Relaxed crystal structures

Zn3Ni3(AsO4)4 (P21/c), relaxed in r2SCAN+U:
{"group": "P2_1/c", "cell": {"a": 8.283, "b": 5.139, "c": 15.512, "beta": 109.33}, "sites": [["Zn", "2a", 0, 0, 0], ["Zn", "4e", 0.2806, 0.0698, 0.2764], ["Ni", "2d", 0.5, 0, 0.5], ["Ni", "4e", 0.2246, 0.5337, 0.3777], ["As", "4e", 0.0433, -0.0051, 0.6458], ["As", "4e", 0.4186, 0.5322, 0.6048], ["O", "4e", 0.005, 0.6706, 0.6259], ["O", "4e", 0.1024, 0.1687, 0.571], ["O", "4e", 0.143, 0.607, 0.8421], ["O", "4e", 0.1968, 0.0634, 0.7485], ["O", "4e", 0.2528, 0.6065, 0.5104], ["O", "4e", 0.3863, 0.6005, 0.7017], ["O", "4e", 0.4201, 0.2482, 0.8994], ["O", "4e", 0.4758, 0.753, 0.8992]]}

Cd3Ni3Sb4O16 (P21/c), relaxed in r2SCAN+U:
{"group": "P2_1/c", "cell": {"a": 7.75, "b": 5.046, "c": 16.138, "beta": 96.02}, "sites": [["Cd", "2a", 0, 0, 0], ["Cd", "4e", 0.399, 0.0269, 0.2837], ["Ni", "2d", 0.5, 0, 0.5], ["Ni", "4e", 0.2357, 0.5497, 0.3758], ["Sb", "4e", 0.1069, -0.039, 0.6833], ["Sb", "4e", 0.3636, 0.4787, 0.5716], ["O", "4e", -0.0463, 0.7434, 0.614], ["O", "4e", 0.1751, 0.2267, 0.5947], ["O", "4e", 0.083, 0.7111, 0.7884], ["O", "4e", 0.291, 0.0934, 0.7652], ["O", "4e", 0.2382, 0.7241, 0.4956], ["O", "4e", 0.3353, 0.7065, 0.6673], ["O", "4e", 0.4109, 0.1784, 0.9511], ["O", "4e", 0.4654, 0.7168, 0.8876]]}

Zn3Ni3Sb4O16 (P21/c), relaxed in r2SCAN+U:
{"group": "P2_1/c", "cell": {"a": 7.69, "b": 4.957, "c": 15.669, "beta": 97.78}, "sites": [["Zn", "2a", 0, 0, 0], ["Zn", "4e", 0.343, 0.0025, 0.2855], ["Ni", "2d", 0.5, 0, 0.5], ["Ni", "4e", 0.2308, 0.5402, 0.3766], ["Sb", "4e", 0.1097, -0.0377, 0.6796], ["Sb", "4e", 0.3649, 0.4745, 0.5762], ["O", "4e", -0.0412, 0.7332, 0.6065], ["O", "4e", 0.1683, 0.2251, 0.589], ["O", "4e", 0.0912, 0.6985, 0.7891], ["O", "4e", 0.2791, 0.1319, 0.7666], ["O", "4e", 0.2219, 0.7048, 0.4961], ["O", "4e", 0.3344, 0.7016, 0.6753], ["O", "4e", 0.4154, 0.1763, 0.9495], ["O", "4e", 0.4614, 0.7007, 0.8815]]}

Bi4Zn3Ni3O16 (P21/c), relaxed in r2SCAN+U:
{"group": "P2_1/c", "cell": {"a": 8.051, "b": 5.112, "c": 16.06, "beta": 100.7}, "sites": [["Zn", "2a", 0, 0, 0], ["Zn", "4e", 0.3282, 0.0027, 0.2878], ["Ni", "2d", 0.5, 0, 0.5], ["Ni", "4e", 0.2311, 0.5421, 0.3793], ["Bi", "4e", 0.1056, -0.0386, 0.6777], ["Bi", "4e", 0.3702, 0.4774, 0.5801], ["O", "4e", -0.0429, 0.7024, 0.6033], ["O", "4e", 0.1642, 0.2275, 0.5856], ["O", "4e", 0.1021, 0.6944, 0.7943], ["O", "4e", 0.2749, 0.1366, 0.7744], ["O", "4e", 0.2146, 0.7024, 0.4932], ["O", "4e", 0.3415, 0.7007, 0.6842], ["O", "4e", 0.4109, 0.1839, 0.9482], ["O", "4e", 0.4486, 0.6882, 0.8854]]}

Cd3Ni3(AsO4)4 (P21/c), relaxed in r2SCAN+U:
{"group": "P2_1/c", "cell": {"a": 8.689, "b": 5.098, "c": 16.527, "beta": 113.75}, "sites": [["Cd", "2a", 0, 0, 0], ["Cd", "4e", 0.2936, 0.0291, 0.2705], ["Ni", "2d", 0.5, 0, 0.5], ["Ni", "4e", 0.2107, 0.5251, 0.3773], ["As", "4e", 0.045, -0.0105, 0.6528], ["As", "4e", 0.433, 0.5281, 0.5996], ["O", "4e", 0.0176, 0.6564, 0.639], ["O", "4e", 0.1082, 0.1394, 0.5825], ["O", "4e", 0.1405, 0.6048, 0.8494], ["O", "4e", 0.1961, 0.0501, 0.7557], ["O", "4e", 0.2605, 0.5868, 0.5067], ["O", "4e", 0.4141, 0.6285, 0.6903], ["O", "4e", 0.4132, 0.2283, 0.9101], ["O", "4e", 0.4786, 0.7282, 0.8962]]}
